Relaxed surfaces of WTi7C8 (P4332)

Miller indices refer to the conventional cell with roughly a = 8.7 Å. A slab's termination, or an adsorbate's site, needn't be the most stable one. Unless it was free, the lattice is the bulk crystal's, which may come from another functional.

A (100) slab (32 C, 28 Ti and 4 W atoms), relaxed in RPBE:
64
Lattice="8.7149 0 0 0 8.7149 0 0 0 21.2946" pbc="T T F"
C 7.626 1.088 7.328
C 1.092 3.267 7.331
C 5.447 3.293 7.333
C 3.293 5.448 7.332
C 7.599 5.447 7.329
C 1.091 7.627 7.332
C 5.446 7.601 7.334
C 3.266 1.088 7.362
Ti 1.08 1.087 7.456
Ti 5.458 1.088 7.453
Ti 3.268 3.278 7.463
Ti 7.626 3.27 7.476
Ti 1.088 5.448 7.451
W 5.451 5.447 7.545
Ti 3.266 7.615 7.463
Ti 7.627 7.623 7.462
C 1.096 1.09 9.546
C 5.441 1.091 9.543
C 3.268 3.26 9.546
C 1.088 5.445 9.544
C 5.448 5.446 9.532
C 3.267 7.634 9.546
C 7.626 7.626 9.545
W 3.262 1.09 9.567
Ti 7.628 1.085 9.571
Ti 5.448 3.245 9.59
Ti 1.088 3.271 9.568
C 7.625 3.268 9.557
Ti 3.241 5.446 9.588
Ti 7.652 5.452 9.591
Ti 1.083 7.622 9.577
Ti 5.453 7.648 9.584
Ti 1.091 1.112 11.705
C 3.268 1.09 11.738
Ti 5.446 1.086 11.727
C 7.626 1.098 11.749
Ti 3.271 3.272 11.724
C 5.454 3.267 11.748
W 7.62 3.268 11.728
Ti 1.096 5.425 11.71
C 3.269 5.447 11.749
C 7.624 5.439 11.748
Ti 5.441 5.45 11.718
Ti 3.295 7.621 11.704
Ti 7.599 7.626 11.706
C 1.084 3.267 11.752
C 1.09 7.626 11.762
C 5.445 7.627 11.751
W 1.094 7.625 13.75
Ti 3.268 1.088 13.818
Ti 7.625 1.079 13.831
Ti 1.1 3.269 13.842
Ti 5.438 3.27 13.839
Ti 3.27 5.449 13.833
Ti 7.624 5.458 13.832
Ti 5.445 7.624 13.844
C 7.623 3.27 13.933
C 1.089 1.065 13.962
C 5.449 1.09 13.964
C 3.268 3.269 13.966
C 5.449 5.446 13.962
C 1.089 5.471 13.961
C 3.242 7.625 13.966
C 7.65 7.625 13.962

A (100) slab with H added as an adsorbate (32 C, 1 H, 28 Ti and 4 W atoms), relaxed in RPBE with the first 32 atoms held:
65
Lattice="8.7149 0 0 0 8.7149 0 0 0 21.2946" pbc="T T F"
C 3.266 1.088 6.112
C 7.626 1.088 6.078
C 1.092 3.267 6.081
C 5.447 3.293 6.083
C 3.293 5.448 6.082
C 7.599 5.447 6.079
C 1.091 7.627 6.082
C 5.446 7.601 6.084
Ti 1.08 1.087 6.206
Ti 5.458 1.088 6.203
Ti 3.268 3.278 6.213
Ti 7.626 3.27 6.226
Ti 1.088 5.448 6.201
Ti 3.266 7.615 6.213
Ti 7.627 7.623 6.212
W 5.451 5.447 6.295
C 1.096 1.09 8.296
W 3.262 1.09 8.317
C 5.441 1.091 8.293
Ti 7.628 1.085 8.321
Ti 5.448 3.245 8.34
Ti 1.088 3.271 8.318
C 3.268 3.26 8.296
C 7.625 3.268 8.307
C 1.088 5.445 8.294
Ti 3.241 5.446 8.338
C 5.448 5.446 8.282
Ti 7.652 5.452 8.341
Ti 1.083 7.622 8.327
C 3.267 7.634 8.296
Ti 5.453 7.648 8.334
C 7.626 7.626 8.295
Ti 1.092 1.114 10.445
Ti 1.095 5.426 10.446
Ti 3.294 7.625 10.449
C 3.265 1.091 10.483
Ti 5.444 1.089 10.457
C 7.628 1.099 10.492
C 1.083 3.265 10.498
Ti 3.269 3.269 10.468
C 5.453 3.269 10.505
W 7.623 3.262 10.465
C 3.27 5.448 10.507
Ti 5.44 5.449 10.464
C 7.624 5.441 10.506
C 1.09 7.631 10.511
C 5.445 7.626 10.511
Ti 7.6 7.63 10.451
W 1.094 7.638 12.495
Ti 3.26 1.09 12.562
Ti 7.633 1.084 12.574
Ti 5.44 3.224 12.575
Ti 1.098 3.263 12.584
Ti 3.222 5.451 12.567
Ti 7.675 5.459 12.568
Ti 5.447 7.674 12.579
C 1.089 1.067 12.704
C 5.448 1.094 12.721
C 3.261 3.261 12.711
C 7.631 3.263 12.686
C 1.089 5.469 12.713
C 3.235 7.634 12.711
C 7.658 7.634 12.707
C 5.451 5.45 12.792
H 5.405 5.404 13.915
